Relaxed structures from a DFT study of Er on Zn's site in Zn2SnO4 (P4122)

They can include metastable forms and reference structures, such as a clean host or a free molecule. Learned potentials proposed many of the starting structures, and made any amorphous part.

A periodic cell (ErO64Sn16Zn31, charge +1), relaxed in r2SCAN:
112
Lattice="6.133 6.133 -8.6148 6.133 -6.133 -8.6148 -6.133 6.133 -8.6148" pbc="T T T"
O 6.056 4.616 -23.673
Zn 4.648 6.134 -23.613
O 4.573 3.223 -21.636
O 4.556 6.079 -21.566
O 7.714 3.217 -21.463
Sn 3.068 4.697 -21.537
Zn 6.137 4.769 -21.544
O 2.945 4.559 -19.467
Sn 7.566 3.069 -19.395
O 6.197 4.573 -19.446
O 2.952 1.579 -19.314
O 6.191 1.573 -19.341
O 9.061 1.582 -19.284
O 2.918 7.719 -19.296
Zn 4.594 4.588 -18.306
O 7.652 0.05 -17.284
Sn 3.148 1.44 -17.253
O 1.608 2.919 -17.332
O 7.682 2.942 -17.317
O 1.569 6.188 -17.287
O 1.575 9.046 -17.312
O 10.563 -0.012 -17.171
O 4.61 0.051 -17.179
Zn 6.132 1.395 -17.231
Sn 9.111 1.441 -17.212
O 4.568 6.193 -17.175
Sn 3.072 7.564 -17.229
O 4.58 2.941 -17.145
Zn 7.668 4.59 -16.157
Zn 1.565 4.589 -16.145
Zn 1.595 10.635 -16.117
O 3.204 1.582 -15.18
O 9.313 1.579 -15.151
O 3.208 7.713 -15.16
Zn 4.771 -0.001 -15.069
O 6.072 1.573 -15.122
Sn 4.699 3.071 -15.064
Zn -1.373 6.15 -15.08
Zn 4.754 6.14 -15.078
O -0.057 7.716 -15.135
Sn -1.433 9.216 -15.089
O 3.223 -1.574 -14.988
O 6.078 -1.567 -15.011
O 9.327 -1.57 -14.988
O -0.093 1.567 -15.047
Sn -1.476 3.086 -15.046
O -0.073 4.557 -15.035
O 3.203 4.554 -14.993
O 6.066 4.574 -15.016
Zn 1.592 1.567 -13.962
Zn 7.66 1.567 -13.959
Zn 1.561 7.697 -14.006
O 4.562 -2.92 -13.008
O 4.571 -0.05 -12.971
O -1.596 3.209 -12.998
O 4.549 3.215 -12.997
O -1.57 6.071 -12.993
O 4.558 6.071 -12.977
Sn 3.079 -1.429 -12.922
Zn 6.132 -1.369 -12.922
O 1.574 -0.061 -12.871
O 7.701 -0.061 -12.854
Sn 3.054 4.704 -12.926
Zn -0.001 4.763 -12.924
Zn 6.128 4.768 -12.919
O 1.56 6.082 -12.877
O 7.727 -2.923 -12.848
O 1.569 3.213 -12.84
O 7.691 3.223 -12.827
Zn -1.528 7.7 -11.891
Zn 4.54 7.699 -11.888
Zn -1.566 1.568 -11.825
Zn 4.57 1.563 -11.839
O 2.928 -1.579 -10.855
O -3.195 4.563 -10.861
O 2.906 4.559 -10.861
O 6.224 -4.568 -10.8
Sn 7.605 -3.05 -10.8
O 6.203 -1.578 -10.812
Zn 1.376 0.006 -10.77
Zn 7.503 0.016 -10.767
Sn 1.422 3.065 -10.769
Sn 7.563 3.085 -10.76
O 0.052 4.566 -10.836
O 6.206 4.616 -10.789
Zn 1.36 6.132 -10.779
O 0.054 1.565 -10.713
O 2.923 1.58 -10.686
O 6.189 1.583 -10.711
Zn 4.566 -1.546 -9.701
Zn 4.534 4.503 -9.731
Zn -1.549 4.564 -9.694
O 1.563 0.061 -8.673
O 1.577 2.928 -8.702
O -4.433 6.119 -8.678
Er 6.134 -4.846 -8.617
O 4.561 0.053 -8.561
Zn -0.002 1.378 -8.615
Sn 3.061 1.432 -8.616
Zn 6.132 1.365 -8.615
O 4.524 -3.217 -8.515
O -1.579 2.929 -8.53
O 4.556 2.914 -8.537
Zn 1.546 4.563 -7.539
O -0.056 1.566 -6.518
O 3.212 1.586 -6.549
Sn -1.425 3.065 -6.462
O 3.184 -1.573 -6.382
Zn 1.564 1.569 -5.405
Sn 3.063 -1.437 -4.313
O 1.576 -0.055 -4.282
Zn 1.482 0 -2.234

A periodic cell (ErO64Sn16Zn31, charge +1), relaxed in r2SCAN:
112
Lattice="6.133 6.133 -8.6148 6.133 -6.133 -8.6148 -6.133 6.133 -8.6148" pbc="T T T"
Zn 4.679 6.104 -23.711
O 6.072 4.577 -23.634
O 4.558 3.205 -21.627
O 4.576 6.073 -21.592
Zn 6.105 4.684 -21.516
O 7.713 3.173 -21.437
Zn 4.559 7.695 -20.452
O 2.924 4.559 -19.468
Sn 7.559 3.056 -19.369
O 6.189 4.56 -19.428
O 2.931 1.577 -19.338
O 6.183 1.562 -19.328
O 9.055 1.568 -19.306
O 2.927 7.715 -19.299
Zn 4.568 4.582 -18.311
O 7.695 0.048 -17.287
Sn 3.102 1.439 -17.299
O 1.59 2.92 -17.311
O 7.698 2.924 -17.308
O 1.57 6.201 -17.29
O 1.58 9.059 -17.32
O 1.577 0.079 -17.25
O 4.576 0.05 -17.188
O 10.687 0.057 -17.187
Zn 6.14 1.366 -17.228
Sn 9.185 1.429 -17.243
O 4.568 2.938 -17.16
O 4.566 6.194 -17.176
Sn 3.07 7.573 -17.231
Zn 1.553 4.596 -16.175
Zn 7.682 4.58 -16.162
Zn 1.559 10.685 -16.159
O -0.163 1.558 -15.182
O 3.274 1.561 -15.224
O 9.303 1.579 -15.174
O 3.214 7.709 -15.162
Zn 4.78 -0.012 -15.085
O 6.075 1.57 -15.131
Sn -1.511 3.089 -15.105
Sn 4.731 3.09 -15.096
Zn -1.36 6.136 -15.077
Zn 4.755 6.152 -15.079
O -0.052 7.699 -15.134
Sn -1.43 9.196 -15.083
O 3.2 -1.582 -14.975
O 6.076 -1.563 -15.015
O 9.341 -1.577 -14.99
O -0.061 4.526 -15.027
O 3.182 4.522 -14.981
O 6.076 4.594 -15.018
Er 1.549 1.554 -13.997
Zn 7.681 1.566 -13.994
Zn 1.565 7.687 -14.007
O 4.581 -2.947 -13.007
O 4.525 -0.059 -12.975
O -1.584 3.201 -13.027
O 4.519 3.186 -13.024
O -1.56 6.07 -12.986
O 4.583 6.082 -12.981
Sn 3.089 -1.51 -12.896
Zn 6.136 -1.362 -12.924
Sn 9.198 -1.432 -12.921
O 7.701 -0.053 -12.87
Sn 3.084 4.728 -12.906
Zn -0.005 4.774 -12.918
Zn 6.145 4.766 -12.922
O 1.571 6.077 -12.875
O 7.713 -2.92 -12.839
O 1.561 -0.16 -12.816
O 7.705 3.216 -12.839
O 1.565 3.269 -12.776
Zn -1.545 7.689 -11.865
Zn 4.587 1.559 -11.829
Zn 4.575 7.689 -11.836
O -3.21 4.562 -10.852
Sn 7.566 -3.066 -10.774
O 2.928 -1.595 -10.837
O 6.192 -1.563 -10.828
Zn 7.514 0.004 -10.771
Sn 7.567 3.068 -10.772
O 0.054 4.579 -10.817
O 2.938 4.573 -10.84
O 6.194 4.57 -10.827
Zn 1.369 6.144 -10.776
O 6.196 -4.568 -10.718
Zn 1.373 -0.018 -10.723
O 0.079 1.579 -10.743
O 2.92 1.591 -10.684
O 6.195 1.566 -10.713
Sn 1.438 3.102 -10.709
Zn 4.577 -1.556 -9.695
Zn -1.564 4.568 -9.698
Zn 4.584 4.57 -9.691
Zn 6.109 -4.757 -8.66
O 1.57 0.065 -8.666
O 1.579 2.926 -8.67
O 4.57 0.055 -8.56
Zn -0.001 1.371 -8.614
Sn 3.074 1.434 -8.608
Zn 6.135 1.376 -8.617
O 4.532 -3.203 -8.549
O -1.569 2.926 -8.535
O 4.561 2.926 -8.534
Zn 1.562 4.58 -7.524
O -0.052 1.571 -6.52
O 3.215 1.577 -6.544
Sn -1.426 3.067 -6.467
O 3.183 -1.549 -6.382
Zn 1.565 1.565 -5.388
Sn 3.065 -1.427 -4.306
O 1.572 -0.05 -4.252
Zn 1.375 -0.002 -2.153

A periodic cell (ErO160Sn40Zn79, charge +1), relaxed in r2SCAN:
280
Lattice="6.133 12.266 -8.6148 6.133 12.266 8.6148 12.266 -6.133 -8.6148" pbc="T T T"
O 18.229 7.691 -15.182
Zn 16.937 6.097 -15.102
O 16.815 3.195 -13.003
O 16.842 6.068 -12.978
O 16.813 9.328 -13.026
Sn 15.325 4.697 -12.918
O 13.832 6.074 -12.863
Zn 18.38 10.918 -12.912
O 13.84 9.336 -12.837
O 19.959 9.408 -12.774
Zn 16.814 7.688 -11.833
O 15.189 4.55 -10.85
O 15.191 10.68 -10.85
Zn 13.638 0 -10.773
Sn 13.693 3.06 -10.769
O 12.322 4.561 -10.824
Zn 13.634 6.127 -10.764
Sn 13.691 9.195 -10.767
O 12.324 10.698 -10.825
O 18.448 10.72 -10.808
Zn 19.776 12.284 -10.766
O 12.319 1.561 -10.717
O 15.188 1.571 -10.681
O 12.32 7.696 -10.714
O 15.187 7.707 -10.682
O 18.476 7.711 -10.748
Sn 19.826 9.242 -10.699
O 18.453 13.834 -10.717
O 21.327 13.846 -10.69
Zn 10.703 4.574 -9.698
Zn 16.823 4.563 -9.679
Zn 10.705 10.696 -9.706
Zn 16.826 10.714 -9.683
Zn 12.233 -4.76 -8.664
O 13.824 0.058 -8.67
O 13.839 2.922 -8.698
O 13.831 6.187 -8.671
O 7.707 9.055 -8.7
O 13.84 9.057 -8.699
O 13.838 12.319 -8.669
O 19.965 12.327 -8.669
O 19.974 15.191 -8.703
O 10.697 0.051 -8.557
Zn 12.258 1.38 -8.62
Sn 15.326 1.431 -8.612
O 10.698 6.187 -8.563
O 16.833 6.193 -8.568
Zn 12.264 7.503 -8.617
Zn 18.39 7.51 -8.607
Sn 9.198 7.558 -8.62
Sn 15.327 7.563 -8.612
O 7.703 12.345 -8.635
O 10.712 12.315 -8.577
O 16.834 12.326 -8.557
Zn 12.283 13.633 -8.617
Zn 18.398 13.645 -8.614
Sn 15.336 13.7 -8.617
Sn 21.465 13.701 -8.619
O 10.685 2.923 -8.536
O 10.68 9.06 -8.534
O 16.824 9.055 -8.536
O 16.82 15.195 -8.532
Zn 13.811 -1.55 -7.557
Zn 7.684 10.685 -7.551
Zn 7.687 4.567 -7.546
Zn 13.816 4.569 -7.545
Zn 13.821 10.7 -7.545
Zn 19.958 10.73 -7.516
Zn 19.942 16.834 -7.549
O 9.401 13.827 -6.608
Sn 10.747 -3.042 -6.494
Zn 10.891 0.002 -6.463
O 9.337 1.573 -6.548
O 12.204 1.559 -6.517
O 15.472 1.567 -6.54
Sn 10.828 3.063 -6.467
Zn 10.885 6.124 -6.464
Zn 17.018 6.133 -6.461
O 6.074 7.701 -6.516
O 9.335 7.707 -6.549
O 12.204 7.692 -6.522
O 15.471 7.708 -6.546
O 18.336 7.698 -6.512
Sn 4.699 9.194 -6.464
Sn 10.832 9.187 -6.468
Sn 16.964 9.2 -6.461
Zn 10.908 12.248 -6.478
Zn 17.019 12.268 -6.46
O 12.21 13.83 -6.516
O 15.473 13.843 -6.547
O 18.34 13.832 -6.515
O 21.606 13.844 -6.548
Sn 16.966 15.332 -6.462
Sn 10.868 15.352 -6.48
Zn 17.018 18.393 -6.46
O 9.305 -1.554 -6.378
O 12.2 -1.611 -6.406
O 9.332 4.549 -6.382
O 12.203 4.56 -6.411
O 15.466 4.552 -6.382
O 6.07 10.71 -6.398
O 9.323 10.679 -6.354
O 12.201 10.694 -6.407
O 15.466 10.685 -6.382
O 18.334 10.702 -6.404
O 15.469 16.817 -6.377
O 18.34 16.831 -6.404
O 21.596 16.816 -6.377
O 12.215 16.85 -6.402
Zn 7.694 1.551 -5.392
Zn 13.821 1.565 -5.39
Zn 7.692 7.668 -5.392
Zn 13.822 7.686 -5.393
Er 7.679 13.813 -5.379
Zn 13.835 13.82 -5.391
Zn 19.96 13.822 -5.39
Zn 19.929 19.957 -5.375
O 10.691 -0.06 -4.366
O 4.554 3.207 -4.392
O 10.684 3.199 -4.397
O 16.817 3.21 -4.391
O 4.563 6.07 -4.36
O 10.691 6.062 -4.366
O 16.826 6.072 -4.362
O 10.707 9.304 -4.39
O 16.816 9.342 -4.392
O 10.649 12.204 -4.363
O 16.822 12.206 -4.362
O 10.644 15.445 -4.404
O 16.817 15.47 -4.392
O 10.721 18.348 -4.364
O 16.832 18.337 -4.36
Zn 6.127 -1.376 -4.308
Sn 9.188 -1.432 -4.3
O 7.693 -0.059 -4.25
O 13.833 -0.052 -4.254
Sn 9.192 4.688 -4.312
Sn 15.323 4.702 -4.312
Zn 6.13 4.753 -4.31
Zn 12.261 4.752 -4.313
O 7.696 6.064 -4.252
O 13.824 6.073 -4.26
Sn 9.221 10.748 -4.27
Zn 6.096 10.798 -4.272
Sn 15.322 10.831 -4.314
Zn 12.259 10.898 -4.311
Zn 18.391 10.896 -4.309
O 13.819 12.207 -4.259
O 19.962 12.206 -4.255
Sn 9.22 17.004 -4.284
Zn 12.279 17.021 -4.304
Sn 15.332 16.965 -4.308
Zn 18.396 17.021 -4.307
O 7.705 3.196 -4.226
O 13.839 3.204 -4.228
O 7.709 9.295 -4.203
O 13.834 9.338 -4.235
O 19.971 9.339 -4.228
O 7.686 12.096 -4.193
O 13.835 15.47 -4.228
O 19.977 15.468 -4.223
O 13.835 18.34 -4.25
Zn 4.588 1.561 -3.252
Zn 10.705 1.565 -3.234
Zn 4.567 7.672 -3.219
Zn 10.7 7.656 -3.216
Zn 16.832 7.695 -3.245
Zn 10.718 13.813 -3.206
Zn 16.84 13.826 -3.238
Zn 10.713 19.974 -3.232
Zn 16.839 19.956 -3.235
Zn 7.507 -0.003 -2.154
Sn 7.563 3.06 -2.157
Sn 13.694 3.068 -2.158
O 9.055 4.548 -2.24
O 2.919 4.552 -2.237
O 6.188 4.56 -2.211
O 12.317 4.563 -2.214
O 15.185 4.556 -2.242
Zn 7.505 6.121 -2.151
Zn 13.63 6.128 -2.163
Sn 13.684 9.198 -2.169
Sn 19.823 9.201 -2.162
O 6.183 10.677 -2.185
O 9.059 10.66 -2.211
O 12.311 10.7 -2.219
O 15.18 10.689 -2.244
O 18.453 10.699 -2.206
Zn 13.642 12.26 -2.155
Sn 13.702 15.327 -2.156
O 9.071 16.835 -2.219
O 12.321 16.824 -2.216
O 15.19 16.818 -2.239
Zn 13.641 18.395 -2.154
Sn 13.696 21.46 -2.157
O 2.921 1.576 -2.107
O 6.187 1.562 -2.099
O 9.059 1.572 -2.072
O 6.18 7.682 -2.086
O 9.055 7.695 -2.059
O 12.317 7.694 -2.098
O 15.181 7.711 -2.086
O 18.454 7.696 -2.108
Sn 7.556 9.174 -2.129
Zn 7.496 12.237 -2.098
O 12.325 13.828 -2.098
O 15.192 13.838 -2.073
O 9.041 13.857 -2.072
O 12.323 19.962 -2.098
O 15.192 19.977 -2.072
Zn 4.57 4.585 -1.091
Zn 10.701 4.575 -1.085
Zn 16.828 4.572 -1.091
Zn 10.715 10.694 -1.059
Zn 16.825 10.718 -1.094
Zn 10.726 16.842 -1.061
Sn 3.1 1.429 -0.069
O 1.585 2.912 -0.081
O 7.707 2.922 -0.084
O 7.692 6.185 -0.05
O 13.816 6.184 -0.063
O 7.706 9.048 -0.067
O 13.827 9.062 -0.097
O 13.829 12.322 -0.06
O 13.839 15.187 -0.087
O 13.829 18.453 -0.058
O 16.81 6.19 0.038
Zn 6.128 7.5 0.012
Zn 12.255 7.509 0
Sn 9.196 7.553 0.011
Sn 15.305 7.561 -0.022
O 7.694 12.328 -0.043
Zn 12.268 13.64 0.004
Sn 9.203 13.694 0.007
Sn 15.331 13.695 -0.002
O 7.709 15.192 -0.046
Zn 12.267 19.772 -0.001
O 4.564 2.935 0.07
O 4.555 6.182 0.066
O 10.695 6.184 0.056
O 4.549 9.052 0.088
O 10.682 9.052 0.09
O 16.791 9.064 0.061
O 10.698 12.323 0.05
O 10.686 15.19 0.083
O 10.7 18.461 0.058
O 10.687 21.33 0.083
Zn 7.702 4.569 1.069
Zn 7.685 10.698 1.082
Zn 13.797 10.706 1.062
O 6.072 7.703 2.105
O 9.333 7.704 2.078
O 12.195 7.696 2.101
O 15.428 7.713 2.053
O 9.341 13.841 2.073
O 12.205 13.828 2.099
Zn 4.758 6.144 2.154
Sn 4.696 9.2 2.155
Sn 10.822 9.194 2.158
O 6.067 10.701 2.206
O 9.332 10.686 2.237
O 12.197 10.694 2.207
Zn 10.886 12.263 2.155
Sn 10.835 15.331 2.155
O 9.34 16.821 2.237
O 12.205 16.832 2.204
Zn 10.889 18.398 2.155
O 3.178 4.512 2.255
Zn 7.69 7.688 3.232
Zn 7.691 13.821 3.226
O 10.681 9.34 4.228
Sn 9.192 10.834 4.307
Zn 6.127 10.892 4.306
O 10.695 12.203 4.251
Sn 9.196 16.964 4.305
O 7.705 9.339 4.391
O 7.692 12.207 4.359
O 6.19 10.699 6.413
O 9.049 10.695 6.381
Zn 7.501 12.258 6.456

A periodic cell (ErO64Sn16Zn31, charge +1), relaxed in HSE06:
112
Lattice="6.133 6.133 -8.6148 6.133 -6.133 -8.6148 -6.133 6.133 -8.6148" pbc="T T T"
Zn 4.668 6.101 -23.718
O 6.061 4.571 -23.639
O 4.549 3.203 -21.635
O 4.571 6.063 -21.593
Sn 3.066 4.7 -21.534
Zn 6.101 4.671 -21.513
O 7.722 3.168 -21.434
Zn 4.559 7.69 -20.453
O 2.928 4.552 -19.477
Sn 7.565 3.055 -19.373
O 6.201 4.549 -19.423
O 2.929 1.586 -19.326
O 6.196 1.568 -19.333
O 9.057 1.575 -19.297
O 2.929 7.722 -19.29
Zn 4.572 4.586 -18.31
O 7.701 0.062 -17.284
Sn 3.103 1.442 -17.298
O 1.598 2.92 -17.32
O 7.708 2.925 -17.319
O 1.575 6.21 -17.284
O 1.589 9.063 -17.325
O 1.584 0.093 -17.248
O 4.572 0.066 -17.192
O 10.68 0.067 -17.194
Zn 6.142 1.375 -17.228
Sn 9.187 1.431 -17.244
O 4.562 2.941 -17.152
O 4.562 6.207 -17.18
Sn 3.069 7.575 -17.231
Zn 1.55 4.595 -16.174
Zn 7.68 4.583 -16.166
Zn 1.556 10.692 -16.163
O -0.187 1.565 -15.19
O 3.281 1.569 -15.236
O 9.301 1.59 -15.184
O 3.213 7.713 -15.171
Zn 4.776 -0.011 -15.086
O 6.066 1.579 -15.126
Sn 4.729 3.091 -15.096
Zn -1.371 6.137 -15.078
Zn 4.753 6.15 -15.079
O -0.067 7.706 -15.13
Sn -1.435 9.198 -15.083
O 3.197 -1.591 -14.963
O 6.059 -1.571 -15.016
O 9.336 -1.584 -14.981
O -0.075 4.522 -15.029
O 3.183 4.511 -14.969
O 6.067 4.584 -15.023
Er 1.545 1.548 -14.004
Zn 7.68 1.56 -13.992
Zn 1.56 7.68 -14.009
O 4.575 -2.955 -13.013
O 4.521 -0.071 -12.972
O -1.593 3.198 -13.037
O 4.513 3.182 -13.03
O -1.573 6.062 -12.984
O 4.581 6.067 -12.979
Sn 3.095 -1.516 -12.891
Zn 6.136 -1.37 -12.921
O 7.706 -0.066 -12.87
Sn 3.087 4.726 -12.904
Zn -0.013 4.776 -12.914
Zn 6.149 4.757 -12.923
O 1.577 6.066 -12.876
O 7.721 -2.921 -12.831
O 1.566 -0.183 -12.812
O 7.713 3.212 -12.831
O 1.566 3.279 -12.769
Zn -1.545 7.687 -11.863
Zn 4.594 1.552 -11.825
Zn 4.582 7.68 -11.835
O -3.206 4.554 -10.861
Sn 7.572 -3.061 -10.773
O 2.933 -1.608 -10.843
O 6.206 -1.57 -10.823
Zn 7.521 0.003 -10.768
O 0.093 1.584 -10.751
Sn 7.575 3.069 -10.771
O 0.065 4.574 -10.809
O 2.939 4.563 -10.85
O 6.209 4.563 -10.822
Zn 1.376 6.143 -10.775
O 6.213 -4.561 -10.723
Zn 1.378 -0.024 -10.72
O 2.92 1.6 -10.675
O 6.212 1.575 -10.717
Sn 1.441 3.105 -10.709
Zn 4.583 -1.55 -9.693
Zn -1.56 4.575 -9.693
Zn 4.586 4.573 -9.692
Zn 6.107 -4.755 -8.668
O 1.573 0.08 -8.664
O 1.586 2.931 -8.677
O 4.564 0.071 -8.562
Zn -0.003 1.384 -8.614
Sn 3.076 1.439 -8.61
Zn 6.136 1.387 -8.618
O 4.525 -3.2 -8.544
O -1.58 2.93 -8.526
O 4.553 2.93 -8.525
Zn 1.553 4.588 -7.524
O 3.211 1.589 -6.554
Sn 4.614 -3.038 -6.495
O -0.065 1.579 -6.516
Sn -1.434 3.065 -6.468
O 3.178 -1.558 -6.371
Zn 1.56 1.561 -5.385
Sn 3.064 -1.432 -4.304
O 1.578 -0.063 -4.255
Zn 1.385 -0.002 -2.155

A periodic cell (ErO64Sn16Zn31, net moment 1 μB), relaxed in HSE06:
112
Lattice="6.133 6.133 -8.6148 6.133 -6.133 -8.6148 -6.133 6.133 -8.6148" pbc="T T T"
Zn 4.67 6.102 -23.716
O 6.062 4.573 -23.637
O 4.549 3.203 -21.633
O 4.571 6.063 -21.594
Zn 6.101 4.672 -21.515
O 7.721 3.17 -21.431
Zn 4.559 7.691 -20.455
O 2.928 4.553 -19.475
Sn 7.562 3.054 -19.37
O 6.2 4.55 -19.425
O 2.929 1.586 -19.324
O 6.193 1.568 -19.33
O 9.058 1.574 -19.299
O 2.929 7.721 -19.291
Zn 4.572 4.587 -18.31
O 1.584 0.092 -17.251
O 7.702 0.061 -17.286
Sn 3.106 1.441 -17.293
O 1.597 2.919 -17.323
O 7.707 2.925 -17.317
O 1.574 6.21 -17.287
O 1.588 9.062 -17.325
O 4.575 0.063 -17.19
O 10.681 0.067 -17.192
Zn 6.144 1.374 -17.226
Sn 9.186 1.432 -17.245
O 4.565 2.94 -17.154
O 4.562 6.206 -17.177
Sn 3.069 7.574 -17.23
Zn 1.55 4.594 -16.177
Zn 7.68 4.583 -16.165
Zn 1.557 10.692 -16.162
O -0.185 1.564 -15.192
O 3.281 1.566 -15.232
O 9.302 1.588 -15.183
O 3.213 7.713 -15.169
Zn 4.776 -0.013 -15.086
O 6.068 1.576 -15.128
Sn 4.729 3.088 -15.097
Zn -1.37 6.138 -15.077
Zn 4.754 6.15 -15.079
O -0.065 7.706 -15.131
Sn -1.434 9.199 -15.081
O 3.199 -1.59 -14.966
O 6.063 -1.571 -15.016
O 9.336 -1.583 -14.983
O -0.071 4.523 -15.028
O 3.182 4.512 -14.973
O 6.068 4.584 -15.021
Er 1.545 1.547 -14.001
Zn 7.681 1.561 -13.991
Zn 1.561 7.681 -14.009
O 4.576 -2.952 -13.013
O 4.523 -0.071 -12.974
O -1.591 3.2 -13.035
O 4.513 3.182 -13.029
O -1.573 6.065 -12.985
O 4.583 6.069 -12.98
Sn 3.096 -1.515 -12.894
Zn 6.138 -1.37 -12.923
Sn 9.197 -1.435 -12.92
O 7.707 -0.064 -12.869
Sn 3.09 4.729 -12.906
Zn -0.015 4.777 -12.915
Zn 6.149 4.756 -12.922
O 1.576 6.067 -12.874
O 7.72 -2.921 -12.834
O 1.565 -0.183 -12.809
O 7.713 3.214 -12.832
O 1.567 3.282 -12.765
Zn -1.547 7.688 -11.863
Zn 4.593 1.551 -11.827
Zn 4.583 7.681 -11.837
O -3.207 4.556 -10.86
Sn 7.567 -3.058 -10.779
O 2.931 -1.606 -10.843
O 6.201 -1.567 -10.826
Zn 7.519 0.003 -10.769
Sn 7.571 3.068 -10.771
O 0.064 4.574 -10.812
O 2.937 4.565 -10.848
O 6.205 4.563 -10.824
Zn 1.374 6.145 -10.775
O 6.21 -4.562 -10.722
Zn 1.378 -0.022 -10.719
O 0.09 1.583 -10.749
O 2.92 1.597 -10.679
O 6.209 1.573 -10.715
Sn 1.439 3.102 -10.704
Zn 4.582 -1.55 -9.693
Zn -1.561 4.571 -9.693
Zn 4.586 4.571 -9.691
Zn 6.109 -4.754 -8.668
O 1.572 0.077 -8.664
O 1.584 2.931 -8.674
O 4.564 0.07 -8.56
Zn -0.002 1.383 -8.614
Sn 3.071 1.437 -8.61
Zn 6.135 1.388 -8.617
O 4.527 -3.201 -8.544
O -1.577 2.928 -8.527
O 4.552 2.928 -8.525
Zn 1.554 4.587 -7.523
O 3.212 1.587 -6.553
Sn 4.617 -3.037 -6.493
O -0.063 1.576 -6.518
Sn -1.43 3.064 -6.467
O 3.18 -1.556 -6.374
Zn 1.561 1.562 -5.386
Sn 3.064 -1.429 -4.305
O 1.577 -0.062 -4.253
Zn 1.382 -0.003 -2.156

A periodic cell (ErO64Sn16Zn31, charge +1), relaxed in DD-RSH-CAM:
112
Lattice="6.133 6.133 -8.6148 6.133 -6.133 -8.6148 -6.133 6.133 -8.6148" pbc="T T T"
Zn 4.658 6.102 -23.719
O 4.543 3.204 -21.645
O 4.564 6.046 -21.591
Sn 3.066 4.69 -21.534
Zn 6.101 4.661 -21.512
O 7.73 3.169 -21.424
Zn 4.561 7.683 -20.451
O 2.928 4.543 -19.488
Sn 7.575 3.054 -19.374
O 6.218 4.541 -19.421
O 2.93 1.594 -19.312
O 6.214 1.573 -19.335
O 9.057 1.583 -19.285
O 2.929 7.73 -19.278
Zn 4.578 4.59 -18.31
O 7.706 0.08 -17.281
Sn 3.101 1.451 -17.296
O 1.605 2.922 -17.33
O 7.716 2.926 -17.33
O 1.58 6.228 -17.283
O 1.597 9.063 -17.336
O 1.589 0.109 -17.247
O 4.566 0.086 -17.194
O 10.673 0.084 -17.195
Zn 6.143 1.389 -17.229
Sn 9.186 1.441 -17.243
O 4.557 6.225 -17.181
Sn 3.069 7.584 -17.231
O 4.553 2.94 -17.139
Zn 1.544 4.603 -16.174
Zn 7.675 4.589 -16.165
Zn 1.549 10.694 -16.164
O -0.2 1.569 -15.189
O 3.278 1.577 -15.242
O 9.301 1.598 -15.194
O 3.212 7.721 -15.182
Zn 4.766 -0.01 -15.088
O 6.05 1.585 -15.126
Sn 4.72 3.09 -15.095
Zn -1.386 6.138 -15.078
Zn 4.743 6.15 -15.079
O -0.086 7.712 -15.128
Sn -1.445 9.198 -15.083
O 3.196 -1.598 -14.953
O 9.336 -1.59 -14.971
O -0.092 4.518 -15.03
O 3.183 4.503 -14.96
O 6.05 4.577 -15.024
O -0.09 10.698 -15.025
Er 1.539 1.542 -14.003
Zn 7.675 1.553 -13.994
Zn 1.553 7.675 -14.008
O 4.565 -2.954 -13.023
O 4.517 -0.088 -12.971
O -1.599 3.197 -13.046
O 4.505 3.181 -13.039
O -1.579 6.045 -12.983
O 4.574 6.049 -12.978
Sn 3.094 -1.523 -12.892
Zn 6.136 -1.384 -12.922
O 7.711 -0.084 -12.872
Sn 3.086 4.717 -12.905
Zn 6.15 4.746 -12.923
Zn -0.013 4.766 -12.913
O 1.583 6.05 -12.876
O 7.73 -2.922 -12.82
O 1.57 -0.197 -12.813
O 7.722 3.211 -12.82
O 1.573 3.278 -12.763
Zn -1.54 7.681 -11.862
Zn 4.602 1.545 -11.824
Zn 4.588 7.674 -11.836
O 2.934 -1.617 -10.855
O -3.204 4.545 -10.872
O 2.939 4.553 -10.862
Sn 7.582 -3.061 -10.772
O 6.223 -1.576 -10.821
Zn 7.532 0.002 -10.768
O 0.109 1.588 -10.753
Sn 7.584 3.069 -10.771
O 0.084 4.568 -10.806
O 6.227 4.558 -10.82
Zn 1.388 6.143 -10.773
O 6.23 -4.555 -10.724
Zn 1.389 -0.026 -10.72
O 2.921 1.607 -10.666
O 6.23 1.58 -10.718
Sn 1.45 3.103 -10.712
Zn 4.588 -1.545 -9.694
Zn -1.553 4.583 -9.693
Zn 4.591 4.58 -9.694
Zn 6.105 -4.743 -8.668
O 1.578 0.097 -8.664
O 1.593 2.932 -8.69
O 4.558 0.089 -8.565
Zn -0.003 1.397 -8.612
Sn 3.075 1.449 -8.61
Zn 6.135 1.399 -8.618
O 4.517 -3.199 -8.532
O -1.589 2.931 -8.515
O 4.544 2.931 -8.515
Zn 1.547 4.593 -7.524
O 3.209 1.598 -6.565
Sn 4.608 -3.039 -6.493
O -0.083 1.585 -6.515
Sn -1.444 3.065 -6.467
O 3.18 -1.569 -6.361
O -0.091 4.556 -6.403
Zn 1.553 1.555 -5.385
Sn 3.064 -1.442 -4.304
O 1.584 -0.081 -4.257
Zn 1.397 -0.002 -2.157
